Relaxed structures from a DFT study of Cd on Al's site at the prismatic stacking fault on (11-20) in AlN (P63mc)

They can include metastable forms and reference structures, such as a clean host or a free molecule. Learned potentials proposed many of the starting structures, and made any amorphous part.

A guest at one site (Al119CdN120, charge -1), relaxed in r2SCAN:
240
Lattice="9.9579 0 0 0 10.7633 0 -2.4895 0 23.4933" pbc="T T T"
Al 0.005 0.898 0.707
N 3.087 0.898 0.712
Al 4.985 0.899 0.715
N 8.064 0.898 0.71
N 0.596 4.489 0.706
Al 2.496 4.488 0.715
N 5.575 4.488 0.712
Al 7.474 4.488 0.714
Al 0.006 6.281 0.713
N 3.086 6.281 0.714
Al 4.985 6.281 0.717
N 8.064 6.281 0.713
N 0.596 9.869 0.711
Al 2.496 9.869 0.717
N 5.575 9.869 0.714
Al 7.475 9.869 0.717
N 0.598 1.8 2.244
Al 2.497 1.798 2.265
N 5.576 1.799 2.259
Al 7.474 1.799 2.264
Al 0.008 3.592 2.261
N 3.087 3.592 2.263
Al 4.986 3.592 2.268
N 8.065 3.592 2.262
N 0.598 7.181 2.258
Al 2.497 7.18 2.269
N 5.576 7.179 2.264
Al 7.476 7.18 2.269
Al 0.008 8.972 2.269
N 3.087 8.972 2.265
Al 4.986 8.973 2.271
N 8.065 8.973 2.266
Al 0.006 0.9 3.795
N 3.091 0.902 3.807
Al 4.988 0.901 3.817
N 8.065 0.901 3.806
N 0.599 4.495 3.8
Al 2.498 4.491 3.821
N 5.577 4.49 3.814
Al 7.478 4.493 3.819
Al 0.01 6.287 3.817
N 3.088 6.284 3.816
Al 4.987 6.283 3.823
N 8.067 6.287 3.816
N 0.599 9.872 3.812
Al 2.499 9.874 3.823
N 5.578 9.87 3.817
Al 7.477 9.873 3.824
N 0.597 1.798 5.313
Al 2.493 1.797 5.369
N 5.585 1.798 5.357
Al 7.482 1.803 5.368
Al 0.016 3.592 5.358
N 3.089 3.594 5.368
Al 4.989 3.589 5.373
N 8.071 3.599 5.364
N 0.602 7.195 5.354
Al 2.501 7.187 5.376
N 5.579 7.182 5.368
Al 7.478 7.192 5.374
Al 0.014 8.984 5.383
N 3.09 8.979 5.369
Al 4.99 8.975 5.38
N 8.071 8.984 5.373
Al 0.015 0.907 6.885
N 3.108 0.895 6.895
Al 4.986 0.886 6.906
N 8.066 0.917 6.919
N 0.603 4.53 6.873
Al 2.497 4.507 6.92
N 5.585 4.489 6.914
Al 7.481 4.509 6.917
Al 0.006 6.296 6.904
N 3.098 6.297 6.921
Al 4.992 6.278 6.926
N 8.065 6.304 6.92
N 0.598 9.867 6.939
Al 2.498 9.881 6.934
N 5.591 9.859 6.927
Al 7.49 9.885 6.939
N 0.707 1.93 8.225
N 5.537 1.803 8.439
Al 0.026 3.615 8.422
Al 2.537 1.823 8.462
Al 7.428 1.835 8.464
N 3.114 3.626 8.471
Al 4.988 3.583 8.476
N 8.081 3.608 8.459
N 0.607 7.151 8.451
Al 2.495 7.205 8.485
N 5.596 7.165 8.478
Al 7.49 7.211 8.493
Al 4.99 8.947 8.488
Al 0.027 8.951 8.532
N 3.109 8.977 8.466
N 8.083 8.994 8.492
N 3.107 0.949 10.01
Al 5.035 0.889 10.011
N 7.775 0.997 10.024
N 0.61 4.427 9.989
N 5.601 4.423 10.004
Al 2.508 4.488 10
Al 7.5 4.482 10
Al 0.032 6.3 10.01
N 3.103 6.344 10.009
Al 5.001 6.278 10.007
N 8.088 6.342 10.009
Al 2.512 9.832 10.034
N 5.571 9.773 10.022
Al 7.465 9.891 10.015
Cd 0.016 1.156 10.058
N 0.683 9.56 10.109
Al 2.555 0.856 11.85
Al 7.436 0.885 11.837
N 3.103 4.414 11.811
N 8.085 4.415 11.81
Al 0.024 4.474 11.803
Al 5.001 4.479 11.807
N 0.617 6.314 11.825
Al 2.511 6.272 11.813
N 5.594 6.334 11.815
Al 7.492 6.27 11.809
Al 0.039 9.85 11.816
N 3.138 9.775 11.835
Al 5.001 9.85 11.824
N 8.081 9.814 11.818
N 5.545 0.934 11.858
N 0.717 0.828 12.055
N 0.605 3.581 13.346
Al 2.501 3.554 13.332
N 5.595 3.595 13.343
Al 7.487 3.56 13.331
Al 0.015 7.178 13.339
N 3.103 7.153 13.349
Al 4.995 7.191 13.335
N 8.079 7.155 13.342
Al 2.493 8.938 13.337
Al 7.495 8.946 13.33
Al 0.018 1.787 13.4
N 3.118 1.791 13.381
Al 4.989 1.811 13.362
N 8.074 1.779 13.358
N 0.605 8.94 13.377
N 5.603 8.963 13.358
Al 2.494 0.882 14.906
N 5.587 0.896 14.916
Al 7.482 0.879 14.905
Al 0.011 4.482 14.894
N 3.09 4.47 14.896
Al 4.988 4.488 14.89
N 8.07 4.471 14.896
N 0.601 6.269 14.905
Al 2.499 6.26 14.893
N 5.581 6.278 14.898
Al 7.479 6.263 14.89
Al 0.016 9.864 14.901
N 3.091 9.852 14.902
Al 4.991 9.868 14.893
N 8.073 9.852 14.902
N 0.599 0.893 14.966
Al 2.5 3.579 16.445
N 5.578 3.586 16.448
Al 7.477 3.582 16.444
Al 0.011 7.17 16.445
N 3.089 7.167 16.449
Al 4.989 7.173 16.443
N 8.068 7.167 16.447
Al 2.499 8.962 16.446
Al 7.479 8.962 16.444
Al 0.007 1.792 16.479
N 3.092 1.788 16.462
Al 4.989 1.791 16.453
N 8.065 1.79 16.461
N 0.599 3.585 16.456
N 0.6 8.96 16.463
N 5.579 8.965 16.453
N 0.599 0.891 18.027
Al 2.497 0.892 18.005
N 5.577 0.893 18.01
Al 7.475 0.892 18.004
N -1.892 4.482 18.002
Al 0.008 4.484 18
N 3.087 4.481 18.003
Al 4.986 4.483 17.996
N 0.598 6.275 18.006
Al 2.497 6.274 17.997
N 5.577 6.276 18.002
Al 7.476 6.275 17.996
N -1.892 9.862 18.004
Al 0.009 9.862 18.003
N 3.088 9.861 18.005
Al 4.987 9.863 17.999
Al 7.475 3.586 19.55
Al 4.986 7.174 19.55
N -1.893 1.793 19.556
Al 0.006 1.793 19.563
N 3.087 1.793 19.559
Al 4.985 1.793 19.554
N 0.596 3.586 19.557
Al 2.496 3.586 19.551
N 5.575 3.586 19.553
N -1.893 7.174 19.552
Al 0.007 7.174 19.552
N 3.086 7.173 19.553
N 0.597 8.965 19.56
Al 2.496 8.966 19.553
N 5.576 8.966 19.555
Al 7.475 8.967 19.551
N 0.597 0.895 21.112
Al 2.495 0.896 21.106
N 5.575 0.895 21.106
Al 7.473 0.896 21.103
N -1.894 4.486 21.102
Al 0.006 4.485 21.105
N 3.085 4.485 21.104
Al 4.985 4.485 21.102
N 0.596 6.278 21.106
Al 2.496 6.278 21.104
N 5.575 6.278 21.104
Al 7.474 6.278 21.102
N -1.894 9.866 21.104
Al 0.006 9.866 21.107
N 3.085 9.866 21.106
Al 4.985 9.866 21.104
N -1.894 1.796 22.65
Al 0.006 1.795 22.659
N 3.085 1.796 22.655
Al 4.984 1.795 22.655
N 0.596 3.588 22.656
Al 2.495 3.589 22.657
N 5.574 3.588 22.654
Al 7.474 3.589 22.653
N -1.894 7.177 22.653
Al 0.006 7.177 22.657
N 3.085 7.177 22.655
Al 4.985 7.177 22.656
N 0.596 8.969 22.658
Al 2.495 8.97 22.658
N 5.575 8.969 22.656
Al 7.474 8.97 22.656

A guest at one site (Al119CdN120, charge -1), relaxed in r2SCAN:
240
Lattice="9.9579 0 0 0 10.7633 0 -2.4895 0 23.4933" pbc="T T T"
Al 0.008 0.894 0.711
N 3.088 0.895 0.708
Al 4.987 0.896 0.716
N 8.066 0.895 0.709
N 0.599 4.486 0.691
Al 2.498 4.484 0.712
N 5.577 4.486 0.706
Al 7.475 4.485 0.711
Al 0.009 6.278 0.71
N 3.088 6.277 0.71
Al 4.987 6.278 0.717
N 8.066 6.277 0.709
N 0.599 9.866 0.706
Al 2.498 9.865 0.717
N 5.577 9.866 0.712
Al 7.476 9.866 0.716
Al 0.008 3.583 2.24
N 0.601 1.791 2.252
Al 2.501 1.794 2.266
N 5.579 1.792 2.262
Al 7.478 1.792 2.268
N 3.093 3.585 2.252
Al 4.99 3.586 2.264
N 8.066 3.583 2.252
N 0.601 7.177 2.251
Al 2.499 7.173 2.27
N 5.579 7.175 2.263
Al 7.479 7.174 2.269
Al 0.011 8.968 2.264
N 3.09 8.967 2.262
Al 4.989 8.968 2.27
N 8.068 8.968 2.262
Al 0.014 0.899 3.816
N 3.093 0.895 3.808
Al 4.992 0.896 3.823
N 8.072 0.897 3.813
N 0.6 4.478 3.757
Al 2.496 4.478 3.815
N 5.587 4.483 3.803
Al 7.485 4.482 3.815
Al 0.017 6.271 3.81
N 3.091 6.274 3.815
Al 4.991 6.273 3.823
N 8.073 6.276 3.81
N 0.603 9.872 3.802
Al 2.502 9.867 3.821
N 5.581 9.866 3.814
Al 7.48 9.869 3.821
Al 0.023 3.595 5.334
N 3.111 3.573 5.343
N 0.602 7.199 5.333
N 0.601 1.784 5.366
Al 2.504 1.792 5.374
N 5.594 1.785 5.369
Al 7.493 1.795 5.381
Al 4.992 3.578 5.358
N 8.07 3.591 5.365
Al 2.497 7.178 5.374
N 5.588 7.174 5.363
Al 7.486 7.176 5.37
Al 0.01 8.965 5.353
N 3.098 8.971 5.365
Al 4.995 8.964 5.374
N 8.068 8.972 5.364
N 0.702 4.601 6.692
Al 0.022 0.844 6.923
N 3.112 0.888 6.902
Al 4.992 0.872 6.917
N 8.072 0.895 6.929
Al 2.533 4.504 6.899
N 5.54 4.491 6.894
Al 7.435 4.499 6.912
Al 0.023 6.283 6.889
N 3.111 6.312 6.927
Al 4.991 6.281 6.923
N 8.071 6.285 6.919
N 0.602 9.809 6.905
N 5.59 9.843 6.928
Al 2.498 9.87 6.923
Al 7.487 9.867 6.928
Cd -0.017 3.535 8.441
N 0.713 1.508 8.48
N 5.552 1.746 8.481
Al 2.533 1.783 8.487
Al 7.441 1.795 8.489
N 3.111 3.59 8.472
Al 5.026 3.564 8.485
N 7.776 3.597 8.478
N 0.612 7.147 8.473
Al 2.503 7.192 8.489
N 5.6 7.162 8.484
Al 7.495 7.184 8.487
Al 0.023 8.928 8.489
Al 4.994 8.941 8.49
N 3.1 8.981 8.482
N 8.085 8.97 8.481
Al 0.026 0.833 10.009
N 3.121 0.943 10.032
Al 4.997 0.876 10.016
N 8.08 0.941 10.007
N 5.539 4.437 10.041
Al 2.545 4.486 10.025
Al 7.439 4.497 10.024
Al 0.044 6.266 10.027
Al 4.994 6.291 10.021
N 8.089 6.339 10.017
N 3.11 6.369 10.027
N 5.596 9.784 10.022
Al 2.505 9.856 10.018
Al 7.493 9.853 10.013
N 0.612 9.729 10.051
N 0.71 4.496 10.171
N 0.611 0.936 11.825
Al 2.507 0.887 11.816
Al 7.494 0.889 11.81
N 5.599 0.953 11.823
N 8.074 4.437 11.832
Al 4.996 4.516 11.839
Al 2.486 6.287 11.82
Al 7.502 6.292 11.821
N 5.607 6.365 11.828
Al 0.021 9.843 11.834
N 3.105 9.797 11.831
N 8.08 9.797 11.827
Al 4.998 9.864 11.821
Al 0.022 4.529 11.864
N 3.12 4.452 11.853
N 0.595 6.409 11.863
Al 0.014 1.817 13.33
N 3.096 1.79 13.345
Al 4.99 1.819 13.33
N 8.078 1.788 13.344
Al 2.501 3.576 13.34
Al 7.48 3.571 13.339
Al 4.989 7.204 13.342
Al 2.5 8.95 13.348
Al 7.474 8.955 13.347
N 0.608 3.6 13.373
N 5.59 3.599 13.357
Al 0.003 7.223 13.375
N 3.099 7.173 13.358
N 8.071 7.179 13.368
N 0.61 8.994 13.383
N 5.585 8.985 13.359
N 0.599 0.916 14.903
Al 2.496 0.895 14.894
N 5.577 0.912 14.897
Al 7.475 0.896 14.893
Al 0.007 4.499 14.91
N 3.088 4.481 14.908
Al 4.985 4.497 14.899
N 8.067 4.482 14.904
N 0.598 6.29 14.918
Al 2.497 6.273 14.899
N 5.575 6.289 14.904
Al 7.472 6.272 14.902
Al 0.006 9.892 14.911
N 3.089 9.868 14.906
Al 4.985 9.884 14.9
N 8.065 9.869 14.906
Al 0.007 1.804 16.449
Al 4.986 1.801 16.445
N 8.065 1.797 16.449
Al 7.475 3.59 16.448
Al 4.985 7.183 16.448
Al 7.475 8.972 16.449
N 3.087 1.796 16.451
N 0.597 3.595 16.461
Al 2.496 3.59 16.451
N 5.576 3.594 16.453
Al 0.007 7.184 16.458
N 3.086 7.179 16.454
N 8.064 7.179 16.455
N 0.596 8.978 16.459
Al 2.496 8.973 16.45
N 5.575 8.976 16.452
N 0.596 0.902 18.003
Al 2.495 0.9 17.999
N 5.575 0.901 18.001
Al 7.474 0.9 17.997
N -1.894 4.489 18.003
Al 0.006 4.491 18.005
N 3.086 4.489 18.005
Al 4.985 4.49 18
N 0.596 6.283 18.01
Al 2.496 6.282 18.002
N 5.574 6.283 18.004
Al 7.474 6.282 18.001
N -1.894 9.871 18.005
Al 0.006 9.873 18.005
N 3.086 9.87 18.006
Al 4.985 9.871 18
Al 7.474 3.59 19.549
N -1.894 1.797 19.551
Al 0.006 1.797 19.553
N 3.085 1.797 19.553
Al 4.984 1.797 19.551
N 0.596 3.59 19.554
Al 2.495 3.59 19.553
N 5.574 3.589 19.551
N -1.894 7.18 19.553
Al 0.005 7.18 19.557
N 3.085 7.179 19.555
Al 4.984 7.179 19.553
N 0.596 8.972 19.556
Al 2.495 8.972 19.554
N 5.574 8.972 19.553
Al 7.474 8.972 19.552
N 0.596 0.898 21.102
Al 2.495 0.898 21.104
N 5.575 0.897 21.101
Al 7.474 0.898 21.101
N -1.893 4.487 21.097
Al 0.006 4.487 21.104
N 3.086 4.487 21.103
Al 4.984 4.486 21.102
N 0.596 6.279 21.105
Al 2.495 6.28 21.106
N 5.575 6.279 21.102
Al 7.474 6.28 21.103
N -1.893 9.869 21.102
Al 0.006 9.869 21.107
N 3.086 9.869 21.105
Al 4.985 9.868 21.105
N -1.893 1.794 22.649
N 0.598 3.587 22.65
N 5.575 3.587 22.649
Al 7.475 3.587 22.646
N -1.892 7.178 22.649
Al 0.007 1.794 22.656
N 3.086 1.795 22.654
Al 4.986 1.794 22.656
Al 2.496 3.588 22.655
Al 0.007 7.176 22.658
N 3.086 7.177 22.654
Al 4.986 7.176 22.657
N 0.597 8.969 22.654
Al 2.496 8.97 22.658
N 5.576 8.969 22.653
Al 7.475 8.969 22.655

A guest at one site (Al119CdN120, charge -1), relaxed in r2SCAN:
240
Lattice="9.9579 0 0 0 10.7633 0 -2.4895 0 23.4933" pbc="T T T"
Al 0.007 0.895 0.69
N 3.092 0.896 0.701
Al 4.989 0.897 0.711
N 8.065 0.895 0.7
N 0.599 4.488 0.699
Al 2.498 4.484 0.716
N 5.578 4.485 0.708
Al 7.478 4.485 0.715
Al 0.01 6.28 0.711
N 3.089 6.277 0.708
Al 4.988 6.279 0.717
N 8.067 6.279 0.708
N 0.6 9.866 0.699
Al 2.5 9.868 0.713
N 5.578 9.866 0.708
Al 7.477 9.867 0.715
N 0.599 1.792 2.209
N 0.601 7.186 2.248
Al 2.494 1.79 2.263
N 5.585 1.795 2.251
Al 7.483 1.794 2.264
Al 0.016 3.584 2.259
N 3.089 3.586 2.262
Al 4.99 3.586 2.269
N 8.071 3.588 2.258
Al 2.501 7.179 2.268
N 5.58 7.179 2.26
Al 7.478 7.181 2.267
Al 0.013 8.976 2.264
N 3.091 8.97 2.257
Al 4.991 8.972 2.27
N 8.071 8.973 2.261
Al 0.021 0.912 3.789
N 3.108 0.886 3.793
Al 4.989 0.893 3.807
N 8.069 0.904 3.813
N 0.6 4.514 3.782
Al 2.496 4.49 3.821
N 5.587 4.489 3.809
Al 7.484 4.488 3.819
Al 0.009 6.282 3.8
N 3.097 6.282 3.811
Al 4.993 6.278 3.82
N 8.067 6.284 3.81
N 0.599 9.864 3.813
Al 2.501 9.868 3.821
N 5.592 9.864 3.815
Al 7.491 9.871 3.828
N 0.696 1.917 5.155
N 5.538 1.81 5.344
Al 0.023 3.606 5.345
N 0.601 7.134 5.35
Al 2.53 1.812 5.354
Al 7.437 1.806 5.365
N 3.108 3.621 5.375
Al 4.99 3.602 5.373
N 8.07 3.595 5.369
Al 2.498 7.178 5.372
N 5.588 7.163 5.373
Al 7.488 7.175 5.377
Al 0.023 8.935 5.375
N 3.11 8.961 5.351
Al 4.991 8.956 5.367
N 8.07 8.969 5.377
Cd -0.001 0.892 6.932
N 3.096 0.909 6.933
Al 5.022 0.89 6.929
N 7.775 0.911 6.934
N 0.6 4.471 6.931
Al 2.499 4.497 6.93
N 5.592 4.479 6.933
Al 7.492 4.49 6.93
Al 0.021 6.266 6.929
N 3.092 6.295 6.933
Al 4.992 6.269 6.929
N 8.077 6.286 6.933
N 0.7 9.609 6.932
N 5.54 9.825 6.932
Al 2.531 9.851 6.928
Al 7.436 9.866 6.928
Al 2.53 1.828 8.521
N 5.548 1.803 8.517
Al 7.438 1.823 8.503
Al 0.022 3.586 8.522
N 3.114 3.625 8.49
Al 4.99 3.583 8.496
N 8.078 3.6 8.493
N 0.61 7.133 8.506
Al 2.498 7.199 8.495
N 5.596 7.158 8.487
Al 7.487 7.197 8.489
Al 0.024 8.917 8.49
Al 4.991 8.938 8.5
N 3.118 8.968 8.508
N 8.08 8.977 8.48
N 0.703 1.908 8.718
Al 0.02 0.904 10.048
N 3.124 0.943 10.037
Al 5 0.887 10.023
N 8.073 0.961 10.021
N 5.598 4.432 10.022
N 0.607 4.475 10.032
Al 2.498 4.5 10.008
Al 7.492 4.495 10.012
Al 0.015 6.29 10.031
N 3.108 6.349 10.024
Al 5.001 6.28 10.013
N 8.075 6.353 10.026
N 0.608 9.792 10.024
N 5.604 9.796 10.02
Al 2.507 9.866 10.011
Al 7.499 9.869 10.004
Al 2.509 0.88 11.821
N 5.595 0.948 11.831
Al 7.487 0.885 11.817
N 3.098 4.424 11.82
N 8.081 4.428 11.824
Al 0.02 4.5 11.821
Al 4.994 4.49 11.814
Al 2.507 6.28 11.818
N 5.589 6.344 11.826
Al 7.483 6.279 11.82
N 0.612 6.356 11.841
N 3.103 9.789 11.827
N 8.083 9.796 11.821
Al 0.022 9.854 11.821
Al 4.998 9.86 11.815
N 0.614 0.93 11.855
Al 0.009 1.81 13.344
N 3.097 1.783 13.349
Al 4.989 1.812 13.336
N 8.075 1.784 13.348
N 0.606 3.594 13.347
Al 2.498 3.563 13.332
N 5.585 3.595 13.344
Al 7.478 3.565 13.333
Al 4.987 7.196 13.34
Al 2.498 8.942 13.341
Al 7.478 8.947 13.337
Al 0.007 7.199 13.351
N 3.098 7.163 13.354
N 8.073 7.166 13.353
N 0.607 8.973 13.361
N 5.587 8.975 13.351
N 0.598 0.904 14.906
Al 2.495 0.886 14.895
N 5.576 0.903 14.898
Al 7.474 0.887 14.893
Al 0.006 4.491 14.895
N 3.086 4.473 14.895
Al 4.984 4.491 14.892
N 8.065 4.475 14.895
N 0.597 6.281 14.904
Al 2.495 6.265 14.896
N 5.576 6.282 14.899
Al 7.473 6.266 14.896
Al 0.006 9.877 14.898
N 3.087 9.858 14.899
Al 4.985 9.875 14.894
N 8.066 9.859 14.897
Al 0.006 1.795 16.449
N 3.086 1.79 16.447
Al 4.985 1.795 16.444
N 8.064 1.791 16.445
N 0.596 3.588 16.447
Al 2.496 3.583 16.444
N 5.575 3.588 16.445
Al 7.475 3.584 16.443
Al 0.006 7.176 16.449
N 3.086 7.171 16.448
Al 4.985 7.176 16.445
N 8.064 7.172 16.447
N 0.596 8.969 16.449
Al 2.496 8.965 16.446
N 5.575 8.97 16.446
Al 7.475 8.965 16.444
N 0.596 0.896 18
Al 2.495 0.894 17.997
N 5.574 0.896 17.997
Al 7.474 0.894 17.994
N -1.894 4.483 17.996
Al 0.006 4.485 17.998
N 3.085 4.483 17.998
Al 4.984 4.484 17.996
N 0.596 6.277 18.001
Al 2.495 6.276 17.998
N 5.574 6.277 17.999
Al 7.474 6.276 17.997
N -1.894 9.865 17.997
Al 0.006 9.866 17.999
N 3.085 9.864 17.999
Al 4.985 9.866 17.997
N -1.894 1.794 19.542
Al 0.006 1.793 19.549
N 3.085 1.793 19.547
Al 4.984 1.793 19.548
N 0.596 3.586 19.549
Al 2.495 3.586 19.55
N 5.574 3.586 19.547
Al 7.474 3.586 19.547
N -1.894 7.175 19.547
N 3.085 7.175 19.549
N 0.596 8.967 19.549
N 5.574 8.968 19.548
Al 7.474 8.967 19.548
Al 0.006 7.175 19.552
Al 4.985 7.175 19.55
Al 2.495 8.968 19.551
N 0.597 0.895 21.096
Al 2.496 0.896 21.101
N 5.575 0.895 21.096
Al 7.474 0.895 21.093
N -1.893 4.485 21.095
Al 0.006 4.484 21.103
N 3.086 4.485 21.099
Al 4.985 4.484 21.102
N 0.597 6.277 21.1
Al 2.496 6.278 21.104
N 5.575 6.277 21.099
Al 7.475 6.277 21.1
N -1.893 9.866 21.095
Al 0.006 9.866 21.102
N 3.086 9.866 21.099
Al 4.985 9.865 21.102
N -1.892 1.795 22.632
N 3.087 1.795 22.646
N 0.598 3.587 22.65
N 5.576 3.587 22.649
N -1.892 7.175 22.645
N 0.598 8.968 22.649
N 5.576 8.968 22.649
Al 0.007 1.794 22.652
Al 4.985 1.794 22.651
Al 2.497 3.588 22.656
Al 7.477 3.587 22.65
Al 0.008 7.175 22.656
N 3.087 7.175 22.651
Al 4.986 7.175 22.655
Al 2.497 8.969 22.656
Al 7.476 8.967 22.652

A guest at one site (Al119CdN120, charge -1), relaxed in r2SCAN:
240
Lattice="9.9579 0 0 0 10.7633 0 -2.4895 0 23.4933" pbc="T T T"
Al 0.013 0.902 0.711
N 3.092 0.896 0.703
Al 4.991 0.898 0.717
N 8.071 0.898 0.708
N 0.599 4.481 0.656
Al 2.495 4.479 0.711
N 5.586 4.485 0.699
Al 7.484 4.483 0.711
Al 0.016 6.274 0.707
N 3.09 6.275 0.709
Al 4.99 6.275 0.717
N 8.072 6.277 0.705
N 0.602 9.875 0.696
Al 2.501 9.868 0.715
N 5.58 9.868 0.707
Al 7.479 9.87 0.714
Al 0.021 3.601 2.235
N 3.109 3.574 2.24
N 0.6 7.204 2.23
Al 0.009 8.971 2.247
N 0.599 1.79 2.26
Al 2.501 1.793 2.268
N 5.592 1.79 2.263
Al 7.491 1.796 2.275
Al 4.99 3.582 2.255
N 8.069 3.591 2.26
Al 2.496 7.178 2.268
N 5.587 7.178 2.256
Al 7.485 7.175 2.266
N 3.097 8.97 2.258
Al 4.994 8.967 2.267
N 8.067 8.972 2.257
N 0.698 4.608 3.598
Al 0.023 0.86 3.821
N 3.109 0.884 3.797
Al 4.991 0.883 3.814
N 8.07 0.892 3.823
Al 2.531 4.498 3.8
N 5.538 4.499 3.791
Al 7.437 4.492 3.812
Al 0.023 6.296 3.792
N 3.109 6.308 3.82
Al 4.991 6.292 3.82
N 8.07 6.281 3.815
N 0.601 9.824 3.796
Al 2.498 9.864 3.818
N 5.588 9.853 3.819
Al 7.487 9.862 3.824
N 0.698 1.536 5.38
Al 2.532 1.767 5.379
N 5.539 1.753 5.38
Al 7.438 1.781 5.379
Cd 0 3.585 5.376
N 3.097 3.59 5.38
Al 5.023 3.584 5.379
N 7.774 3.59 5.38
N 0.601 7.165 5.38
Al 2.502 7.179 5.379
N 5.593 7.173 5.38
Al 7.494 7.17 5.379
Al 0.023 8.96 5.379
N 3.092 8.979 5.38
Al 4.994 8.964 5.379
N 8.077 8.969 5.38
Al 0.021 0.848 6.932
Al 4.99 0.872 6.941
N 8.07 0.897 6.934
Al 7.435 4.5 6.943
N 3.108 6.314 6.938
Al 4.989 6.283 6.935
N 8.07 6.287 6.943
N 5.588 9.844 6.94
Al 2.496 9.871 6.937
Al 7.486 9.869 6.931
N 3.11 0.889 6.96
Al 2.529 4.507 6.956
N 5.537 4.492 6.968
Al 0.022 6.284 6.962
N 0.601 9.814 6.962
N 0.696 4.596 7.159
N 0.608 1.778 8.489
Al 2.502 1.812 8.49
N 5.6 1.78 8.49
Al 7.491 1.816 8.484
Al 0.021 3.574 8.522
N 3.116 3.581 8.514
Al 4.991 3.56 8.506
N 8.077 3.598 8.491
N 0.609 7.189 8.527
Al 2.497 7.197 8.495
N 5.595 7.168 8.499
Al 7.486 7.194 8.496
Al 0.01 8.946 8.515
Al 4.994 8.945 8.496
N 3.105 8.977 8.498
N 8.075 8.978 8.498
Al 0.021 0.901 10.014
Al 4.998 0.896 10.009
N 3.102 0.96 10.022
N 8.082 0.964 10.019
N 5.598 4.416 10.029
Al 2.5 4.473 10.019
Al 7.492 4.482 10.016
Al 0.025 6.257 10.018
N 3.098 6.332 10.018
Al 4.995 6.267 10.009
N 8.084 6.335 10.021
N 0.613 9.815 10.028
N 5.591 9.806 10.02
Al 2.508 9.872 10.012
Al 7.485 9.875 10.012
N 0.608 4.392 10.075
Al 2.506 0.895 11.816
Al 7.486 0.898 11.815
N 0.61 0.965 11.827
N 5.59 0.962 11.821
N 3.105 4.423 11.829
N 8.075 4.425 11.832
Al 0.012 4.49 11.843
Al 4.998 4.489 11.82
N 0.611 6.343 11.831
Al 2.506 6.271 11.816
N 5.588 6.344 11.82
Al 7.484 6.275 11.816
N 3.1 9.805 11.823
N 8.078 9.808 11.822
Al 0.017 9.877 11.819
Al 4.995 9.873 11.815
Al 0.008 1.817 13.341
N 3.096 1.785 13.348
Al 4.987 1.816 13.336
N 8.074 1.787 13.347
Al 2.499 3.567 13.34
Al 7.474 3.567 13.341
Al 0.008 7.201 13.339
N 3.095 7.168 13.346
Al 4.986 7.199 13.334
N 8.073 7.17 13.346
Al 2.497 8.948 13.336
Al 7.476 8.95 13.335
N 0.605 8.982 13.348
N 5.584 8.98 13.345
N 0.607 3.595 13.363
N 5.584 3.596 13.351
N 0.597 0.904 14.897
Al 2.495 0.887 14.894
N 5.575 0.904 14.894
Al 7.473 0.887 14.893
Al 0.005 4.497 14.902
N 3.087 4.479 14.898
Al 4.984 4.496 14.895
N 8.065 4.479 14.897
N 0.596 6.288 14.897
Al 2.495 6.27 14.894
N 5.575 6.287 14.893
Al 7.474 6.271 14.893
Al 0.005 9.877 14.895
N 3.086 9.859 14.895
Al 4.984 9.877 14.893
N 8.065 9.86 14.894
Al 0.007 1.797 16.446
N 3.086 1.792 16.444
Al 4.985 1.797 16.444
N 8.064 1.792 16.443
N 0.597 3.59 16.448
Al 2.496 3.586 16.446
N 5.575 3.59 16.444
Al 7.474 3.586 16.443
Al 0.006 7.179 16.446
N 3.086 7.174 16.444
Al 4.985 7.179 16.443
N 8.064 7.175 16.442
N 0.596 8.972 16.445
Al 2.496 8.967 16.445
N 5.575 8.972 16.443
Al 7.475 8.967 16.443
N 0.596 0.897 17.996
Al 2.496 0.896 17.997
N 5.575 0.897 17.995
Al 7.474 0.895 17.995
N -1.893 4.485 17.991
Al 0.006 4.486 17.998
N 3.086 4.485 17.996
Al 4.985 4.486 17.996
N 0.596 6.279 17.997
Al 2.496 6.278 17.997
N 5.575 6.279 17.995
Al 7.475 6.278 17.994
N -1.893 9.866 17.994
Al 0.006 9.868 17.997
N 3.086 9.866 17.996
Al 4.985 9.867 17.996
N -1.893 1.793 19.543
Al 0.007 1.794 19.55
N 3.086 1.794 19.546
Al 4.986 1.794 19.549
N 0.598 3.586 19.544
Al 2.496 3.587 19.549
N 5.575 3.587 19.543
Al 7.474 3.586 19.541
N -1.893 7.177 19.542
N 3.086 7.176 19.546
Al 4.986 7.176 19.549
N 0.597 8.969 19.546
N 5.575 8.969 19.545
Al 7.475 8.968 19.547
Al 0.007 7.176 19.55
Al 2.496 8.969 19.55
N 0.598 0.895 21.096
Al 2.497 0.896 21.103
N 5.576 0.895 21.096
Al 7.476 0.894 21.099
N -1.891 4.486 21.079
Al 0.008 4.484 21.1
N 3.087 4.486 21.094
Al 4.986 4.485 21.099
N 0.598 6.278 21.097
Al 2.497 6.278 21.103
N 5.577 6.278 21.096
Al 7.477 6.278 21.098
N -1.891 9.866 21.093
Al 0.008 9.866 21.103
N 3.087 9.866 21.098
Al 4.987 9.866 21.102
N -1.89 1.793 22.64
N 3.089 1.793 22.648
N 0.602 3.586 22.641
N 5.576 3.585 22.64
Al 7.476 3.585 22.63
N -1.89 7.178 22.639
N 3.089 7.176 22.649
N 0.6 8.968 22.648
N 5.578 8.969 22.649
Al 0.01 1.794 22.654
Al 4.988 1.793 22.655
Al 2.5 3.588 22.652
Al 0.009 7.174 22.657
Al 4.989 7.175 22.656
Al 2.499 8.969 22.657
Al 7.479 8.97 22.651
